Relaxed structures: amorphous Si65P23Al12 oxide

A learned potential made each cell by melting and quenching, and DFT then relaxed it at 0 K.

A cell of the glass, with its volume free (Al4O70P8Si22), relaxed in r2SCAN+rVV10:
104
Lattice="11.453 0 0 0 11.453 0 0 0 11.453" pbc="T T T"
O 10.444 5.462 0.108
O 3.118 10.392 0.263
O 3.948 1.428 0.542
O 8.834 1.392 0.55
O 1.748 3.95 0.628
Si 7.242 1.38 0.923
Si 3.324 0.158 1.278
O 1.189 8.865 1.297
O 6.792 2.887 1.352
O 1.845 0.518 1.811
Al 10.512 5.892 1.769
P 1.426 4.095 2.036
O 10.596 7.655 2.058
O 6.816 0.508 2.249
P 0.078 8.781 2.319
O 10.8 10.151 2.389
O 4.296 11.08 2.427
O 0.499 5.243 2.467
O 0.69 2.795 2.649
O 6.682 4.98 2.844
O 9.144 5.458 2.804
Si 6.534 3.333 2.882
O 7.47 7.289 2.912
O 2.694 4.279 2.954
Si 1.434 1.419 3.079
O 6.375 9.616 3.116
Si 5.747 11.099 3.117
O 9.513 0.604 3.261
O 5.028 3.047 3.36
P 7.808 5.86 3.371
O 0.807 8.65 3.685
P 10.576 11.095 3.695
Si 6.373 8.186 3.803
O 0.463 0.392 3.889
O 2.782 1.825 3.861
O 7.642 2.792 3.871
Si 3.543 3.268 3.913
O 4.995 7.4 3.898
Al 8.792 1.698 4.486
O 5.429 0.106 4.646
O 10.273 10.193 4.827
O 7.762 5.802 4.924
O 11.351 6.807 5.094
P 0.899 7.976 5.139
O 10.203 2.368 5.204
O 2.295 7.465 5.169
Al 4.034 7.657 5.335
O 7.128 8.267 5.259
O 3.532 3.921 5.38
O 7.993 0.524 5.517
O 4.348 9.324 5.673
Si 4.996 10.73 5.987
Si 7.702 7.025 6.113
O 10.425 4.7 6.247
O 0.53 8.942 6.216
O 1.823 2.28 6.364
Si 10.559 6.253 6.478
O 9.241 7.164 6.527
O 0.093 0.212 6.574
Si 10.174 3.144 6.601
O 4.44 6.553 6.584
Si 2.73 3.556 6.744
Al 10.72 10.171 6.77
O 6.434 10.499 6.794
P 7.831 11.151 6.771
O 4.019 0.122 6.958
O 8.898 10.115 6.955
O 8.643 3.034 7.11
Si 0.856 1.371 7.314
O 1.807 4.753 7.312
O 6.86 6.746 7.44
O 11.171 2.503 7.74
O 11.45 6.613 7.742
O 3.782 3.162 7.885
Si 5.301 6.569 7.923
O 7.843 0.651 7.989
O 6.332 2.826 8.098
Si 7.82 2.278 8.242
O 1.875 0.727 8.437
Si 1.23 5.802 8.396
Si 3.27 11.341 8.39
O 2.344 6.952 8.546
O 3.018 9.725 8.595
O 10.905 10.026 8.574
Si 5.069 3.595 8.74
O 5.239 5.187 8.761
O 4.756 7.756 8.928
Si 3.199 8.19 9.142
O 9.659 4.862 9.214
O 4.274 0.461 9.531
O 8.455 2.367 9.699
O 0.664 5.023 9.738
P 10.734 10.439 10.02
O 10.5 0.579 10.055
O 4.905 2.998 10.225
P 10.652 4.643 10.267
Si 9.644 1.841 10.647
O 2.551 8.208 10.643
O 0.773 10.347 10.605
Si 4.865 1.45 10.664
O 10.677 3.123 10.792
O 9.807 9.715 10.888
O 6.348 0.918 11.1
Si 1.875 9.466 11.358

A cell of the glass, with its volume free (Al5O69P7Si22), relaxed in r2SCAN+rVV10:
103
Lattice="11.342 0 0 0 11.342 0 0 0 11.342" pbc="T T T"
P 10.71 1.451 0.067
O 10.788 2.952 0.18
O 0.77 0.858 0.402
O 10.441 9.282 0.464
Si 2.277 1.542 0.559
Si 6.47 2.297 0.73
O 6.302 5.239 0.734
Al 0.818 3.896 0.82
O 1.434 8.169 0.76
Si 6.842 10.52 0.796
O 9.668 0.757 0.896
O 6.473 0.752 1.037
O 5.549 9.6 1.06
O 3.101 0.327 1.228
O 2.043 2.827 1.457
O 7.616 3.254 1.61
Al 9.712 10.397 1.556
O 5.321 3.132 1.728
O 8.044 10.055 1.7
P 6.425 4.264 1.873
O 3.734 7.999 1.998
Si 2.117 8.107 2.246
O 0.083 4.422 2.344
Si 4.896 9.022 2.408
O 1.833 9.656 2.723
Si 2.822 10.925 2.696
O 10.787 2.098 3.095
O 10.447 10.777 3.076
O 4.266 10.337 3.185
O 6.496 4.894 3.261
O 1.76 6.941 3.299
O 6.005 8.238 3.301
P 11.336 3.48 3.532
O 2.066 0.693 3.596
Si 10.215 0.756 3.907
O 3.973 5.088 3.906
O 1.433 3.233 4.055
O 8.657 1.057 4.248
Si 2.371 1.97 4.53
O 3.956 2.126 4.495
O 7.491 10.06 4.467
O 10.433 4.023 4.602
Si 5.402 4.866 4.55
Al 2.721 6.14 4.585
Si 6.857 8.606 4.604
O 8.076 7.491 4.854
Si 7.674 0.161 5.156
O 6.271 0.927 5.236
O 10.918 0.727 5.354
O 5.81 3.535 5.393
O 3.529 7.472 5.435
Si 5.183 2.071 5.555
O 5.752 6.034 5.601
O 2.239 5.065 5.926
O 10.012 6.349 5.948
O 5.96 8.534 5.94
O 1.89 1.667 6.046
Al 10.163 4.579 6.248
P 8.82 7.227 6.194
Si 4.921 7.307 6.173
O 1.478 10.4 6.162
Si 0.794 0.518 6.359
O 4.137 10.302 6.61
O 8.346 11.172 6.613
O 9.285 8.628 6.658
O 4.603 1.68 7.023
O 8.616 4.247 7.01
O 0.145 4.054 7.176
O 7.872 6.613 7.249
Si 2.629 10.02 7.234
Si 1.583 4.715 7.34
Si 8.697 9.894 7.539
Si 4.373 0.226 7.687
O 4.714 7.103 7.797
O 0.317 0.58 7.881
O 2.191 8.64 7.891
P 8.201 5.186 8.177
O 1.51 6.097 8.166
O 7.363 9.334 8.229
O 2.418 3.692 8.42
O 2.9 11.248 8.357
O 9.828 10.216 8.616
O 6.857 4.763 8.727
O 5.611 11.294 8.677
Si 1.801 7.448 8.911
O 9.265 5.558 9.109
Si 11.06 11.118 9.127
P 4.691 7.395 9.31
Si 6.31 9.967 9.259
O 5.099 8.878 9.496
O 3.22 7.291 9.782
O 0.529 7.758 9.837
O 10.436 1.057 9.948
P 2.78 3.691 9.926
O 0.712 10.227 10.043
O 4.143 4.278 10.103
O 5.569 6.496 10.079
Al 5.92 4.659 10.289
O 2.767 2.167 10.416
O 6.36 2.903 10.62
O 7.143 10.352 10.558
O 1.698 4.451 10.721
Si 0.423 8.877 11.025

A cell of the glass, with its volume free (Al3O66P7Si22), relaxed in r2SCAN+rVV10:
98
Lattice="11.1503 0 0 0 11.1503 0 0 0 11.1503" pbc="T T T"
O 1.255 2.186 0.017
O 9.474 9.347 0.258
O 1.188 5.257 0.396
P 10.697 10.308 0.375
Si 7.921 8.997 0.477
O 8.115 2.661 0.61
O 7.872 7.41 0.69
Si 6.63 6.436 0.95
Al 2.722 1.66 1.245
O 7.113 4.947 1.202
O 10.227 0.367 1.312
O 3.587 5.915 1.327
O 2.964 3.38 1.524
Si 2.209 4.761 1.489
O 4.603 9.589 1.517
O 0.516 9.73 1.51
Si 7.578 3.546 1.87
O 7.485 9.686 1.927
O 5.804 6.967 2.244
Si 0.325 0.002 2.417
O 4.1 0.849 2.358
O 1.527 0.985 2.365
P 4.367 10.554 2.593
O 6.301 2.966 2.7
Si 4.42 6.359 2.785
O 8.794 3.772 2.909
O 1.785 5.324 2.925
P 7.143 9.846 3.405
O 4.64 4.954 3.457
O 3.305 10.026 3.649
O 5.78 10.536 3.559
O 3.704 7.413 3.739
O 10.872 10.854 3.877
O 0.022 3.7 3.962
Si 5.497 3.657 3.955
O 7.137 8.486 4.121
O 8.187 10.725 4.064
Si 9.637 3.314 4.21
Si 1.051 4.903 4.287
O 9.44 1.746 4.471
Si 3.126 8.685 4.555
Si 9.593 0.18 4.726
O 0.192 6.256 4.652
O 4.462 2.794 4.783
O 1.558 8.377 4.821
O 6.633 4.325 4.898
O 10.203 8.447 5.012
P 0.243 7.653 5.308
O 2.088 4.526 5.399
O 8.106 6.407 5.532
O 9.154 4.063 5.559
Si 7.358 7.809 5.641
Al 3.348 3.49 5.911
Si 7.786 4.851 5.851
O 3.893 9.01 5.936
O 5.899 7.465 6.263
O 9.653 10.966 6.286
O 8.048 8.901 6.547
O 2.518 2.092 6.693
O 0.491 7.327 6.806
Si 4.884 8.424 7.086
O 6.606 2.259 7.224
O 4.092 4.423 7.2
Si 9.041 9.893 7.344
O 7.387 4.677 7.436
O 5.772 9.494 7.908
P 2.559 1.713 8.135
O 10.141 9.016 8.12
P 6.937 3.334 8.15
O 3.947 7.673 8.169
Si 0.192 7.949 8.313
O 3.3 0.409 8.374
O 8.076 10.679 8.399
O 1.104 1.567 8.701
Si 4.22 4.081 8.729
O 1.564 8.73 8.683
O 3.278 2.757 9.006
Si 6.642 10.282 9.038
O 8.073 3.039 9.143
O 5.781 3.783 9.121
O 0.634 3.871 9.329
O 11.057 6.751 9.321
Si 3.006 8.419 9.291
O 5.679 0.325 9.561
Si 4.09 0.08 9.852
P 0.535 2.466 9.914
O 3.684 5.043 9.896
O 3.794 9.662 9.89
O 10.185 2.095 10.062
Al 0.028 5.294 10.249
O 0.15 10.597 10.239
O 7.007 9.425 10.394
Si 8.987 3.175 10.479
O 2.93 7.408 10.542
O 9.618 4.618 10.706
Si 3.987 6.271 10.864
O 5.571 6.556 10.865
O 3.499 0.926 11.008
